Relaxed point defects in Tl3In5S8 (Cc)

Each is one defect in a periodic cell, named by the atoms that it adds and removes. Nearby atoms may have rearranged, and its site needn't be the most stable one. Unless it was free, the lattice is the bulk crystal's, which may come from another functional.

One Tl vacancy (In20S32Tl11, charge +1), loosely relaxed in r2SCAN:
63
Lattice="11.0072 0 -0.0423 0 11.0684 0 -3.0852 0 14.8925" pbc="T T T"
S 10.471 3.515 0.684
S 2.356 0.798 0.83
S 7.633 6.278 0.934
S 5.136 8.937 1.027
Tl 1.635 5.784 1.621
Tl 9.977 8.665 1.582
Tl 7.435 0.616 1.683
Tl 4.614 3.178 1.907
In 0.66 1.933 2.24
In 8.889 4.612 2.259
In 3.482 10.236 2.311
In 6.211 7.388 2.593
S 10.192 0.383 3.431
S 1.98 8.625 3.428
S 7.435 3.163 3.569
S 10.235 6.14 3.668
S 4.745 0.667 3.826
S 2.108 3.338 3.753
S 5.118 5.939 4.365
S 7.585 8.524 4.397
In 8.941 1.859 5.034
In 3.268 7.452 5.136
In 0.597 4.722 5.17
In 6.13 10.4 5.278
Tl -0.339 8.784 5.566
In 1.847 1.053 5.71
In 6.538 7.036 6.329
S -0.442 2.988 6.568
S 7.706 0.508 6.7
S 1.714 6.35 6.659
S 4.75 8.799 6.72
S 8.596 7.426 8.001
S 3.331 1.892 8.085
S 6.099 5.006 8.051
S 0.613 10.325 8.169
Tl 8.644 2.311 9.123
Tl 0.28 4.939 9.196
Tl 5.723 10.754 9.196
Tl 2.943 7.917 9.325
In 4.438 3.623 9.41
In -1.102 9.134 9.438
In 1.825 0.771 9.723
In 7.272 6.303 9.823
S 3.034 5.066 10.827
S 8.604 10.6 10.869
S 5.956 2.385 11.002
S 0.29 7.709 10.95
S 0.325 2.167 11.11
S 5.778 7.774 11.091
S 8.577 4.812 11.273
S 3.154 10.43 11.288
In 7.3 9.141 12.442
In 4.581 0.92 12.538
In 1.816 3.587 12.466
In -1.008 6.354 12.594
In 0.124 10.096 13.003
Tl -2.406 1.929 13.147
In 5.635 4.626 13.063
Tl 2.953 7.386 13.339
S 6.245 10.805 13.932
S 3.449 2.543 14.008
S 0.649 5.161 13.97
S -2.121 8.03 14.036

One Tl vacancy (In20S32Tl11, charge -1), relaxed in r2SCAN:
63
Lattice="11.0072 0 -0.0423 0 11.0684 0 -3.0852 0 14.8925" pbc="T T T"
S 10.429 3.622 0.692
S 4.882 9.135 0.729
S 2.258 0.876 0.837
S 7.682 6.335 0.797
Tl 10.014 8.697 1.648
Tl 7.312 0.521 1.785
Tl 1.848 6.024 1.793
Tl 4.627 3.235 1.97
In 0.61 2.05 2.243
In 6.061 7.543 2.213
In 8.874 4.74 2.273
In 3.385 10.32 2.321
S 10.156 0.488 3.43
S 7.399 3.315 3.624
S 4.673 6.033 3.582
S 1.863 8.832 3.561
S 7.55 8.893 3.693
S 2.049 3.384 3.799
S 10.183 6.23 3.761
S 4.664 0.674 3.901
In 8.885 1.928 5.03
In 3.319 7.518 5.07
In 0.54 4.768 5.223
In 6.112 10.25 5.204
Tl -0.738 9.045 5.623
In 1.923 1.077 5.735
In 7.043 6.305 5.703
S 7.729 0.403 6.602
S -0.555 3.063 6.624
S 1.832 6.316 6.632
S 4.954 8.573 6.606
S 3.358 1.851 8.239
S 8.838 7.42 8.208
S 6.18 4.697 8.257
S 0.669 10.241 8.311
Tl 8.434 2.401 9.037
Tl 2.941 7.96 9.096
Tl 0.224 5.06 9.215
Tl 5.75 10.576 9.197
In 4.523 3.511 9.626
In -0.986 9.035 9.673
In 1.816 0.756 9.829
In 7.31 6.269 9.787
S 3.047 5.029 10.898
S 8.56 10.576 10.889
S 0.305 2.212 11.129
S 5.82 7.755 11.088
S 5.991 2.174 11.173
S 0.49 7.709 11.206
S 8.638 4.827 11.337
S 3.115 10.357 11.384
In 1.813 3.578 12.524
In 7.32 9.117 12.489
In 4.544 0.806 12.672
In -0.939 6.316 12.7
Tl 3.198 7.43 13.025
Tl -2.307 1.909 13.066
In 5.665 4.514 13.18
In 0.176 10.08 13.227
S 3.428 2.503 14.066
S 0.656 5.083 14.102
S -2.084 8.02 14.075
S 6.149 10.625 14.062

One In vacancy (In19S32Tl12, charge +1), relaxed in r2SCAN:
63
Lattice="11.0072 0 -0.0423 0 11.0684 0 -3.0852 0 14.8925" pbc="T T T"
S 7.885 6.321 0.844
S 4.911 8.987 0.796
S 2.179 0.695 0.96
S 10.534 3.618 1.081
Tl 1.786 5.706 1.619
Tl 7.596 0.474 1.681
Tl 4.548 2.843 1.713
Tl 10.093 8.509 1.655
In 6.259 7.551 2.205
In 3.334 10.073 2.367
In 8.826 4.725 2.543
In 0.763 1.981 2.554
S 7.471 2.889 3.496
S 2.155 8.295 3.628
S -0.631 0.338 3.706
S 7.656 9.005 3.788
S 4.477 0.535 3.934
S 2.275 3.495 3.853
S 5.507 5.891 3.954
S 9.526 6.037 4.517
In 9.031 1.793 5.139
In 3.673 7.09 5.169
In 6.069 10.319 5.205
In 7.456 7.027 5.504
Tl -0.13 8.833 5.517
Tl 5.241 3.071 5.605
In 1.513 3.718 6.167
S 5.394 8.321 6.584
S 7.428 0.651 6.67
S -0.726 3.098 6.849
S 2.23 5.993 6.826
S 2.942 2.244 7.961
S 8.762 7.332 7.971
S 6.025 4.843 8.09
S 0.484 10.373 8.102
Tl 8.469 2.304 9.201
Tl 2.99 7.883 9.191
Tl 5.743 10.537 9.191
Tl 0.076 5.092 9.251
In 4.367 3.653 9.443
In -1.084 9.076 9.424
In 1.589 0.881 9.622
In 7.219 6.287 9.661
S 8.519 10.523 10.805
S 5.786 2.2 10.918
S 3.074 5.07 10.999
S 0.341 7.75 11.017
S 5.737 7.725 11.025
S 0.183 2.225 11.144
S 2.981 10.473 11.104
S 8.558 4.866 11.209
In 7.257 9.071 12.403
In 4.42 0.817 12.488
In 1.741 3.565 12.494
In -1.032 6.355 12.593
In 5.569 4.53 13.027
In 0.047 10.161 12.979
Tl 2.97 7.47 13.092
Tl -2.64 1.872 13.321
S 6.106 10.696 13.872
S 3.35 2.436 14.008
S 0.604 5.164 14.01
S -2.16 8.021 14.015

One In vacancy (In19S32Tl12, charge -1), relaxed in r2SCAN:
63
Lattice="11.0072 0 -0.0423 0 11.0684 0 -3.0852 0 14.8925" pbc="T T T"
S 10.375 3.588 0.732
S 7.738 6.38 0.8
S 4.862 9.14 0.757
S 2.202 0.817 0.87
Tl 4.514 3.171 1.698
Tl 10.033 8.705 1.669
Tl 7.321 0.554 1.781
Tl 1.779 6.017 1.802
In 6.084 7.555 2.203
In 0.581 2.014 2.286
In 8.869 4.774 2.314
In 3.367 10.308 2.374
S 10.075 0.521 3.466
S 4.687 6.009 3.51
S 7.333 3.335 3.591
S 2.019 3.465 3.685
S 1.882 8.823 3.654
S 7.569 8.863 3.729
S 4.749 0.687 3.836
S 10.176 6.261 3.817
In 8.834 2.007 5.049
In 3.388 7.462 5.064
In 0.558 4.75 5.226
In 6.115 10.25 5.2
Tl -0.648 9.299 5.612
Tl 4.445 3.374 5.668
In 7.277 6.456 5.708
S 7.667 0.47 6.611
S 2.169 5.986 6.631
S 4.983 8.572 6.606
S -0.758 3.267 6.659
S 8.877 7.44 8.199
S 3.442 1.857 8.256
S 6.172 4.702 8.266
S 0.723 10.209 8.281
Tl 8.439 2.412 9.038
Tl 2.964 7.929 9.08
Tl 0.238 5.055 9.191
Tl 5.73 10.627 9.175
In 4.556 3.502 9.69
In -0.938 9.056 9.673
In 1.834 0.761 9.773
In 7.332 6.295 9.763
S 3.078 5.05 10.915
S 8.593 10.58 10.891
S 0.32 2.237 11.048
S 5.821 7.758 11.057
S 6.029 2.19 11.24
S 0.508 7.724 11.234
S 8.642 4.83 11.303
S 3.124 10.367 11.346
In 1.81 3.582 12.482
In 7.319 9.119 12.461
In 4.546 0.786 12.667
In -0.957 6.324 12.681
Tl -2.261 1.916 13.05
Tl 3.237 7.466 13.019
In 5.685 4.521 13.235
In 0.163 10.052 13.237
S 3.396 2.485 14.041
S 0.614 5.045 14.074
S -2.1 8.02 14.059
S 6.132 10.587 14.053

One In vacancy (In19S32Tl12, charge -3), relaxed in r2SCAN:
63
Lattice="11.0072 0 -0.0423 0 11.0684 0 -3.0852 0 14.8925" pbc="T T T"
S 10.383 3.614 0.738
S 4.822 9.129 0.702
S 2.214 0.858 0.841
S 7.722 6.401 0.755
Tl 4.675 3.248 1.691
Tl 1.636 5.979 1.818
Tl 10.13 9.005 1.867
Tl 7.571 0.796 1.984
In 6.064 7.559 2.15
In 0.553 1.998 2.279
In 8.774 4.739 2.305
In 3.371 10.334 2.331
S 7.196 3.307 3.41
S 4.589 6.039 3.436
S 10.114 0.514 3.465
S 1.849 8.875 3.605
S 1.988 3.409 3.79
S 10.107 6.2 3.848
S 7.498 8.828 3.755
S 4.718 0.667 3.873
In 3.297 7.483 5.016
In 0.456 4.714 5.304
In 6.1 10.274 5.272
Tl 4.951 3.519 5.399
In 7.264 6.524 5.643
In 1.36 1.195 5.812
Tl -1.026 9.552 5.756
S 2.047 6.11 6.609
S 4.928 8.493 6.557
S 7.626 0.165 6.877
S -0.405 3.096 6.879
S 8.89 7.353 8.209
S 3.396 1.823 8.255
S 6.156 4.704 8.25
S 0.692 10.226 8.338
Tl 8.423 2.335 8.662
Tl 0.296 4.898 9.14
Tl 2.997 7.896 9.083
Tl 5.855 10.483 9.079
In 4.575 3.451 9.656
In -0.978 9.01 9.677
In 7.36 6.212 9.794
In 1.859 0.741 9.852
S 8.528 10.534 10.847
S 3.159 5.028 10.921
S 0.342 2.246 11.093
S 5.845 7.643 11.119
S 6.031 2.14 11.194
S 0.514 7.8 11.269
S -2.327 4.78 11.377
S 3.006 10.36 11.525
In 1.851 3.602 12.492
In 7.317 9.077 12.479
In 4.564 0.786 12.673
In -0.938 6.338 12.655
Tl -2.295 1.847 13.014
Tl 3.182 7.42 13.088
In 5.722 4.538 13.191
In 0.172 10.097 13.218
S 3.452 2.525 14.042
S 0.693 5.132 14.046
S 6.178 10.604 14.037
S -2.104 7.982 14.071

One In vacancy (In19S32Tl12, charge -2, atomic moments summing to 0.6 μB), relaxed in r2SCAN:
63
Lattice="11.0072 0 -0.0423 0 11.0684 0 -3.0852 0 14.8925" pbc="T T T"
S 7.812 6.473 0.736
S 4.867 9.103 0.665
S 10.444 3.56 0.765
S 2.222 0.852 0.85
Tl 4.674 3.252 1.681
Tl 1.776 6.096 1.754
Tl 10.06 8.953 1.852
Tl 7.688 0.81 2.086
In 6.095 7.547 2.139
In 0.631 2.015 2.317
In 8.827 4.762 2.252
In 3.419 10.311 2.287
S 7.227 3.332 3.329
S 4.648 6.011 3.459
S 1.893 8.829 3.523
S 10.188 6.251 3.735
S -0.705 0.585 3.797
S 4.81 0.65 3.792
S 7.513 8.817 3.761
S 1.993 3.233 4.076
In 3.332 7.485 4.995
In 0.468 4.849 5.3
In 6.123 10.269 5.278
Tl 5.087 3.382 5.422
In 7.163 6.489 5.66
In 0.806 1.44 5.789
Tl -1.123 9.279 5.825
S 2.034 6.196 6.624
S 4.947 8.488 6.551
S -0.648 3.281 6.807
S 7.653 0.157 6.877
S 3.296 1.874 8.172
S 8.885 7.338 8.21
S 6.185 4.662 8.251
S 0.628 10.3 8.262
Tl 8.391 2.28 8.822
Tl 3.008 7.955 9.101
Tl 5.863 10.466 9.079
Tl 0.309 4.931 9.198
In 4.529 3.438 9.599
In -0.99 9.03 9.647
In 1.832 0.767 9.81
In 7.357 6.191 9.799
S 3.179 5.008 10.942
S 8.513 10.514 10.857
S 5.977 2.118 11.149
S 0.329 2.249 11.097
S 5.845 7.611 11.134
S 0.501 7.813 11.237
S -2.302 4.775 11.372
S 2.97 10.364 11.474
In 1.857 3.578 12.502
In 7.31 9.05 12.492
In 4.536 0.763 12.66
In -0.928 6.345 12.656
Tl -2.345 1.814 13.06
In 5.714 4.509 13.116
Tl 3.168 7.42 13.085
In 0.223 10.121 13.165
S 0.732 5.158 14.032
S 6.156 10.59 14.025
S 3.438 2.484 14.066
S -2.107 7.962 14.098

One S vacancy (In20S31Tl12, charge +2), relaxed in r2SCAN:
63
Lattice="11.0072 0 -0.0423 0 11.0684 0 -3.0852 0 14.8925" pbc="T T T"
S 10.353 3.555 0.588
S 2.147 0.768 0.769
S 7.622 6.295 0.854
S 4.728 9.029 0.866
In -0.224 1.223 1.211
Tl 4.458 3.152 1.542
Tl 6.972 0.294 1.744
Tl 1.864 6.275 1.72
Tl 9.834 8.521 1.707
In 8.811 4.62 2.225
In 5.951 7.403 2.28
In 3.183 10.259 2.381
S 10.023 0.268 3.282
S 7.299 3.202 3.516
S 4.479 5.884 3.565
S -0.752 6.083 3.709
S 1.718 8.795 3.708
S 7.395 8.817 3.761
S 4.502 0.701 3.881
In 8.865 1.843 4.821
In 3.255 7.451 5.084
In 5.971 10.294 5.193
In 0.249 4.951 5.539
Tl 5.038 3.535 5.68
Tl -0.992 9.217 5.719
In 7.055 6.654 5.895
In 1.911 0.714 5.976
S -0.441 2.832 6.405
S 7.644 0.486 6.502
S 4.854 8.594 6.604
S 2.126 5.913 6.68
S 8.821 7.574 8.201
S 3.482 1.866 8.254
S 6.228 4.8 8.337
S 0.799 10.269 8.342
Tl 8.49 2.463 8.934
Tl 3.061 7.947 9.211
Tl 0.331 5.039 9.339
Tl 5.868 10.587 9.282
In 4.6 3.543 9.698
In -0.911 9.113 9.717
In 1.976 0.753 9.887
In 7.364 6.416 9.854
S 3.102 5.108 10.872
S 8.694 10.699 10.957
S 0.464 2.301 11.079
S 0.558 7.703 11.146
S 6.113 2.273 11.247
S 5.92 7.91 11.197
S -2.321 4.934 11.402
S 3.32 10.429 11.452
In 1.922 3.672 12.53
In 7.47 9.262 12.571
In -0.885 6.426 12.714
In 4.663 0.948 12.751
Tl -1.978 2.208 12.835
In 5.808 4.689 13.15
Tl 3.217 7.462 13.094
In 0.277 10.157 13.281
S 3.481 2.605 14.13
S 0.698 5.14 14.095
S -1.967 8.132 14.14
S 6.275 10.773 14.256

One S vacancy (In20S31Tl12, charge -2), relaxed in r2SCAN:
63
Lattice="11.0072 0 -0.0423 0 11.0684 0 -3.0852 0 14.8925" pbc="T T T"
S 10.461 3.598 0.561
S 7.838 6.456 0.698
S 4.882 9.186 0.743
S 2.183 0.852 0.979
Tl 4.519 3.237 1.707
Tl 1.366 5.804 1.721
Tl 9.985 8.488 1.69
Tl 7.468 0.546 1.83
In 8.245 4.158 2.147
In 6.15 7.55 2.094
In 0.455 2.062 2.275
In 3.433 10.344 2.415
S 4.859 5.988 3.518
S 9.851 0.969 3.703
S 9.906 5.924 3.705
S 1.932 8.84 3.654
S 7.569 8.889 3.689
S 4.884 0.739 3.837
S 1.979 3.431 3.752
In 3.454 7.454 4.995
In 0.467 4.806 5.236
In 8.162 2.668 5.291
In 6.175 10.262 5.265
In 7.515 6.291 5.472
Tl -0.925 9.49 5.587
Tl 4.551 3.536 5.72
In 1.215 1.219 5.795
S 2.198 5.997 6.555
S 4.959 8.589 6.596
S 7.756 0.34 6.738
S -0.546 3.206 6.822
S 3.407 1.902 8.237
S 8.992 7.376 8.165
S 6.251 4.632 8.267
S 0.714 10.247 8.301
Tl 3.028 7.942 9.066
Tl 5.913 10.581 9.083
Tl 8.6 2.3 9.164
Tl 0.329 5.035 9.161
In 4.619 3.478 9.7
In 7.411 6.262 9.719
In -0.908 9.002 9.681
In 1.873 0.764 9.814
S 3.18 5.051 10.934
S 8.611 10.533 10.862
S 5.874 7.724 10.991
S 0.372 2.254 11.08
S 6.065 2.117 11.205
S -2.305 4.816 11.335
S 0.559 7.789 11.299
S 3.07 10.366 11.428
In 7.34 9.079 12.437
In 1.874 3.609 12.49
In 4.575 0.775 12.67
In -0.908 6.326 12.67
Tl 3.338 7.471 13.076
Tl -2.333 1.897 13.237
In 5.759 4.591 13.214
In 0.218 10.113 13.212
S 3.46 2.503 14.038
S 6.156 10.546 14.043
S 0.668 5.066 14.081
S -2.126 7.96 14.058

One S vacancy (In20S31Tl12, charge -4), loosely relaxed in r2SCAN:
63
Lattice="11.0072 0 -0.0423 0 11.0684 0 -3.0852 0 14.8925" pbc="T T T"
S 10.599 3.513 0.572
S 4.709 8.93 0.646
S 7.824 6.327 0.75
S 2.342 0.712 1.205
Tl 4.398 3.212 1.692
Tl 9.913 8.46 1.732
Tl 7.753 0.885 1.795
Tl 1.485 5.892 1.809
In 6.128 7.504 2.072
In 0.601 2.029 2.334
In 8.469 4.168 2.269
In 3.574 10.112 2.721
S 1.677 8.59 3.548
S 4.837 6.035 3.626
S 7.469 9.007 3.563
S 9.985 1.007 3.822
S 5.768 1.774 3.778
S 2.029 3.504 3.803
S 9.966 5.93 3.762
In 5.677 10.476 4.728
In 3.265 7.471 5.031
In 7.994 2.672 5.186
In 0.432 4.746 5.337
In 7.16 6.706 5.567
Tl 9.787 9.529 5.589
Tl 4.501 3.624 5.739
In 1.359 1.138 5.767
S 7.45 0.241 6.528
S 4.823 8.74 6.47
S 2.089 6.055 6.666
S -0.173 3.053 7.008
S 9.021 7.402 8.209
S 3.544 1.83 8.286
S 6.262 4.717 8.251
S 0.741 10.294 8.279
Tl 8.492 2.207 8.687
Tl 5.879 10.505 8.873
Tl 3.072 7.959 9.047
Tl 0.4 4.95 9.214
In 4.709 3.476 9.7
In -0.864 9.048 9.687
In 1.926 0.762 9.83
In 7.472 6.249 9.761
S 8.592 10.577 10.768
S 3.25 5.048 10.899
S 5.897 7.674 11.005
S 0.421 2.268 11.064
S 6.172 2.181 11.239
S -2.254 4.779 11.341
S 0.6 7.879 11.32
S 3.127 10.37 11.438
In 7.365 9.103 12.351
In 1.939 3.615 12.457
In 4.651 0.798 12.625
In -0.867 6.342 12.609
In 5.859 4.552 13.245
Tl 3.254 7.447 13.184
Tl -2.186 1.765 13.284
In 0.127 10.045 13.406
S 3.507 2.503 14.008
S 0.77 5.154 13.985
S -2.114 7.969 13.991
S 6.23 10.553 13.987

One S vacancy (In20S31Tl12, charge +1, atomic moments summing to 0.6 μB), relaxed in r2SCAN:
63
Lattice="11.0072 0 -0.0423 0 11.0684 0 -3.0852 0 14.8925" pbc="T T T"
S 10.297 3.402 0.358
S 2.165 0.747 0.766
S 7.53 6.237 0.852
S 4.782 8.932 0.913
In -0.244 1.121 1.176
Tl 4.554 3.175 1.64
Tl 2.116 6.178 1.718
Tl 7.021 0.17 1.754
Tl 9.873 8.287 1.804
In 8.883 4.548 2.058
In 5.955 7.329 2.4
In 3.206 10.221 2.359
S 10.065 0.233 3.298
S -0.362 5.735 3.335
S 7.366 3.18 3.398
S 1.78 8.694 3.608
S 4.585 0.604 3.835
S 4.577 5.795 3.797
S 7.485 8.682 3.866
In 8.904 1.844 4.785
In 3.193 7.366 5.175
In 6.015 10.194 5.206
Tl 5.291 3.056 5.766
In -0.792 5.515 5.786
Tl -0.448 9.016 5.79
In 7.167 6.582 5.911
In 1.612 1.174 6.035
S -0.547 3.018 6.361
S 7.431 0.711 6.458
S 4.943 8.465 6.616
S 1.46 6.562 6.726
S 3.452 1.936 8.239
S 6.256 4.855 8.305
S 8.597 7.862 8.263
S 0.715 10.421 8.358
Tl 8.626 2.467 8.9
Tl 2.948 8.011 9.098
Tl 0.391 5.042 9.256
Tl 5.97 10.485 9.283
In 4.624 3.588 9.663
In -0.942 9.206 9.755
In 2.028 0.771 9.924
In 7.334 6.47 9.873
S 3.104 5.129 10.837
S 0.48 2.292 11.077
S 0.537 7.725 11.091
S -2.301 10.749 11.117
S 6.113 2.319 11.225
S 5.9 7.931 11.268
S -2.337 4.962 11.368
S 3.395 10.44 11.434
In 1.951 3.667 12.496
In 7.493 9.232 12.623
In -0.869 6.421 12.676
In 4.706 0.979 12.75
Tl -1.965 2.261 12.87
In 5.797 4.672 13.087
Tl 3.196 7.475 13.101
In 0.252 10.145 13.345
S 0.723 5.132 14.038
S 3.45 2.571 14.129
S -1.934 8.089 14.162
S 6.273 10.75 14.244

One S vacancy (In20S31Tl12, charge -1, atomic moments summing to 0.6 μB), relaxed in r2SCAN:
63
Lattice="11.0072 0 -0.0423 0 11.0684 0 -3.0852 0 14.8925" pbc="T T T"
S 10.426 3.675 0.732
S 7.812 6.362 0.823
S 4.929 9.187 0.763
S 2.24 0.856 0.889
Tl 7.332 0.361 1.735
Tl 4.436 3.178 1.657
Tl 10.067 8.652 1.71
Tl 1.584 5.923 1.773
In 6.111 7.512 2.148
In 0.509 2.007 2.229
In 3.424 10.342 2.386
In 8.605 4.489 2.508
S 10.021 0.624 3.538
S 4.717 5.984 3.487
S 1.988 3.386 3.744
S 1.925 8.876 3.673
S 7.551 8.866 3.709
S 4.83 0.748 3.826
S 10.135 6.231 3.831
In 8.496 2.361 4.913
In 3.42 7.465 5.028
In 0.548 4.808 5.246
In 6.152 10.291 5.229
Tl -0.849 9.248 5.611
Tl 4.5 3.564 5.728
In 7.292 6.489 5.655
In 1.363 1.103 5.773
S 7.74 0.447 6.617
S -0.582 3.117 6.631
S 2.264 5.952 6.615
S 5.032 8.55 6.574
S 3.367 1.919 8.24
S 8.897 7.41 8.18
S 6.182 4.693 8.27
S 0.701 10.236 8.294
Tl 8.495 2.373 9.016
Tl 3.026 7.935 9.113
Tl 5.892 10.602 9.103
Tl 0.28 4.978 9.187
In 4.56 3.513 9.705
In -0.943 9.026 9.677
In 1.839 0.76 9.815
In 7.352 6.278 9.767
S 3.079 5.057 10.927
S 8.597 10.575 10.87
S 5.845 7.77 11.033
S 0.325 2.235 11.089
S 6.029 2.145 11.184
S 0.533 7.74 11.234
S -2.329 4.823 11.334
S 3.089 10.356 11.386
In 1.825 3.586 12.506
In 7.342 9.117 12.46
In 4.556 0.785 12.646
In -0.934 6.332 12.668
Tl -2.347 1.963 13.141
Tl 3.345 7.423 13.081
In 0.227 10.084 13.189
In 5.676 4.526 13.361
S 6.146 10.595 14.047
S 3.416 2.471 14.053
S 0.631 5.063 14.088
S -2.098 8.003 14.06

One S vacancy (In20S31Tl12, charge -3, atomic moments summing to 0.6 μB), loosely relaxed in r2SCAN:
63
Lattice="11.0072 0 -0.0423 0 11.0684 0 -3.0852 0 14.8925" pbc="T T T"
S 10.559 3.536 0.624
S 4.773 8.988 0.661
S 7.78 6.248 0.825
S 2.45 0.802 1.137
Tl 7.653 0.776 1.699
Tl 4.475 3.282 1.752
Tl 1.553 5.964 1.788
Tl 9.958 8.598 1.756
In 6.132 7.522 2.107
In 0.635 2.006 2.28
In 8.575 4.242 2.443
In 3.644 10.22 2.702
S 1.739 8.699 3.513
S 10.087 0.637 3.582
S 4.791 6.078 3.645
S 7.463 9.051 3.582
S 1.967 3.479 3.825
S 9.975 6.134 3.774
S 5.915 1.923 3.945
In 5.721 10.576 4.749
In 8.412 2.24 4.972
In 3.255 7.545 5.039
In 0.408 4.846 5.278
In 7.055 6.866 5.627
Tl -1.061 9.244 5.633
In 1.355 1.148 5.788
Tl 4.439 3.722 5.793
S 7.636 0.238 6.521
S 4.82 8.836 6.467
S -0.516 3.084 6.746
S 2.025 6.128 6.654
S 6.272 4.664 8.227
S 9.003 7.383 8.209
S 3.441 1.878 8.264
S 0.723 10.272 8.281
Tl 8.503 2.16 8.909
Tl 5.901 10.533 8.902
Tl 3.051 7.958 9.101
Tl 0.332 4.899 9.176
In 4.665 3.49 9.684
In 7.442 6.224 9.749
In -0.877 9.027 9.692
In 1.901 0.736 9.838
S 8.584 10.547 10.798
S 3.177 5.041 10.877
S 5.877 7.678 10.98
S 0.383 2.227 11.078
S 6.125 2.176 11.207
S -2.259 4.763 11.319
S 0.594 7.804 11.278
S 3.145 10.342 11.404
In 7.34 9.071 12.371
In 1.896 3.602 12.455
In 4.632 0.786 12.614
In -0.884 6.315 12.61
Tl 3.224 7.389 13.23
Tl -2.218 1.766 13.308
In 5.788 4.531 13.313
In 0.128 10.019 13.41
S 3.484 2.491 13.997
S 0.733 5.121 14.009
S -2.121 7.944 13.998
S 6.221 10.564 13.99

One interstitial Tl atom (In20S32Tl13, charge +1), relaxed in r2SCAN:
65
Lattice="11.0072 0 -0.0423 0 11.0684 0 -3.0852 0 14.8925" pbc="T T T"
S 10.465 3.661 0.744
S 7.789 6.348 0.709
S 2.253 0.783 0.795
S 4.995 9.231 0.804
Tl 7.295 0.41 1.635
Tl 10.148 8.683 1.605
Tl 4.575 3.108 1.706
Tl 1.806 5.984 1.682
In 0.608 2 2.146
In 6.126 7.492 2.124
In 8.886 4.779 2.279
In 3.404 10.32 2.368
S 4.654 5.96 3.368
S 10.223 0.515 3.535
S 7.316 3.358 3.53
S 1.873 8.854 3.615
S 7.715 8.704 3.662
S 2.06 3.239 3.791
S 10.181 6.231 3.84
S 4.768 0.632 3.926
In 3.396 7.445 4.93
In 8.745 1.988 4.952
In 6.287 10.112 5.055
In 0.614 4.745 5.164
In 1.209 1.114 5.571
Tl 4.637 3.774 5.681
In 7.336 6.391 5.678
Tl -0.682 8.979 5.656
S 5.102 8.405 6.443
S 7.659 0.451 6.534
S -0.602 3.057 6.524
S 2.205 6.003 6.546
Tl 3.811 0.205 6.991
S 8.507 7.853 8.239
S 6.157 4.753 8.313
S 0.662 10.361 8.329
S 2.76 2.585 8.426
Tl 8.457 2.448 9.082
Tl 3.028 7.937 9.135
Tl 0.586 4.77 9.246
Tl 6.31 10.126 9.177
In -0.912 9.076 9.722
In 4.54 3.615 9.783
In 7.331 6.335 9.815
In 1.704 0.882 9.932
S 6.017 2.067 11.003
S 0.559 7.646 11.088
S -2.298 10.602 11.115
S 3.185 5.135 11.197
S 5.839 7.736 11.225
S 3.176 10.426 11.198
S -2.309 4.861 11.285
S 0.255 2.273 11.352
In 4.604 0.785 12.58
In -0.871 6.319 12.627
In 7.37 9.116 12.583
In 1.853 3.611 12.673
Tl -2.479 2.124 13.063
Tl 3.104 7.74 13.057
In 5.616 4.668 13.205
In 0.112 10.176 13.232
S 3.52 2.443 14.075
S -1.98 7.999 14.075
S 6.137 10.635 14.082
S 0.653 5.152 14.173

One interstitial Tl atom (In20S32Tl13, charge +3), relaxed in r2SCAN:
65
Lattice="11.0072 0 -0.0423 0 11.0684 0 -3.0852 0 14.8925" pbc="T T T"
S 7.898 6.343 0.695
S 5.096 9.092 0.698
S 2.204 0.786 0.9
S 10.726 3.507 0.932
Tl 7.271 0.299 1.513
Tl 1.86 5.955 1.534
Tl 4.504 3.073 1.593
Tl 10.135 8.691 1.589
In 6.222 7.439 2.149
In 8.949 4.667 2.164
In 3.469 10.175 2.175
In 0.758 1.918 2.523
S 7.414 3.162 3.354
S 4.83 5.829 3.42
S 2.016 8.749 3.56
S 7.743 8.684 3.75
S 4.784 0.538 3.77
S 10.147 6.179 3.762
S -0.448 0.506 4.204
S 2.118 3.063 4.348
In 3.502 7.24 4.903
In 8.726 1.986 5.022
In 6.342 10.166 5.076
In 0.607 4.86 5.195
Tl 5.093 3.248 5.638
In 7.497 6.266 5.578
Tl -0.467 8.667 5.702
Tl 2.94 10.588 5.83
In 0.967 1.595 6.283
S 4.84 8.701 6.451
S 7.398 0.687 6.607
S 1.962 6.32 6.592
S -0.818 3.343 6.674
S 8.686 7.567 8.044
S 2.966 2.091 8.087
S 5.94 4.924 8.16
S 0.351 10.695 8.16
Tl 3.245 7.687 9.236
Tl 5.881 10.424 9.227
Tl 8.522 2.286 9.308
Tl 0.34 5.041 9.316
In 4.415 3.599 9.53
In -1.109 9.133 9.531
In 7.316 6.297 9.698
In 1.738 0.812 9.865
S 5.845 2.108 10.906
S 8.535 10.573 10.936
S 0.463 7.838 10.978
S 3.128 5.026 11.058
S 0.262 2.223 11.235
S -2.302 4.861 11.221
S 5.833 7.641 11.166
S 3.097 10.338 11.208
In 4.502 0.786 12.544
In -0.908 6.406 12.534
In 7.312 9.064 12.52
In 1.801 3.561 12.6
In 5.698 4.604 12.995
In 0.173 10.173 13.032
Tl 3.062 7.494 13.072
Tl -2.564 1.901 13.235
S 0.721 5.273 14.015
S 6.147 10.69 13.974
S 3.42 2.406 14.072
S -2.034 7.994 14.051
